Relaxed crystal structures

ZnSe2 (Pa-3), relaxed in LDA:
{"group": "Pa-3", "cell": {"a": 6.173}, "sites": [["Zn", "4a", 0, 0, 0], ["Se", "8c", 0.3894, 0.3894, 0.3894]]}

K2Zn3Se4 (Ibam), relaxed in r2SCAN:
{"group": "Ibam", "cell": {"a": 5.904, "b": 11.407, "c": 13.777}, "sites": [["K", "8j", 0.2345, 0.3762, 0], ["Zn", "4a", 0, 0, 0.25], ["Zn", "8g", 0, 0.2727, 0.25], ["Se", "16k", 0.2263, 0.1307, 0.1447]]}

Na2Zn2Se3 (C2/c), relaxed in r2SCAN:
{"group": "C2/c", "cell": {"a": 15.273, "b": 13.645, "c": 7.007, "beta": 116.9}, "sites": [["Na", "4e", 0, 0.0687, 0.25], ["Na", "4e", 0, 0.7818, 0.25], ["Na", "8f", 0.108, 0.4155, 0.6446], ["Zn", "8f", 0.1851, 0.2331, 0.2626], ["Zn", "8f", 0.2155, 0.078, 0.7982], ["Se", "8f", 0.1106, 0.3811, 0.0597], ["Se", "8f", 0.1354, 0.2169, 0.5529], ["Se", "8f", 0.1527, 0.0741, 0.0714]]}

Na2Hg2Se3 (C2/c), relaxed in r2SCAN:
{"group": "C2/c", "cell": {"a": 15.853, "b": 14.315, "c": 7.605, "beta": 118.55}, "sites": [["Na", "4e", 0, 0.0756, 0.25], ["Na", "4e", 0, 0.7772, 0.25], ["Na", "8f", 0.1172, 0.4175, 0.6686], ["Hg", "8f", 0.1644, 0.2359, 0.25], ["Hg", "8f", 0.2102, 0.0766, 0.804], ["Se", "8f", 0.1034, 0.3899, 0.0351], ["Se", "8f", 0.1289, 0.2256, 0.558], ["Se", "8f", 0.1341, 0.0726, 0.0567]]}
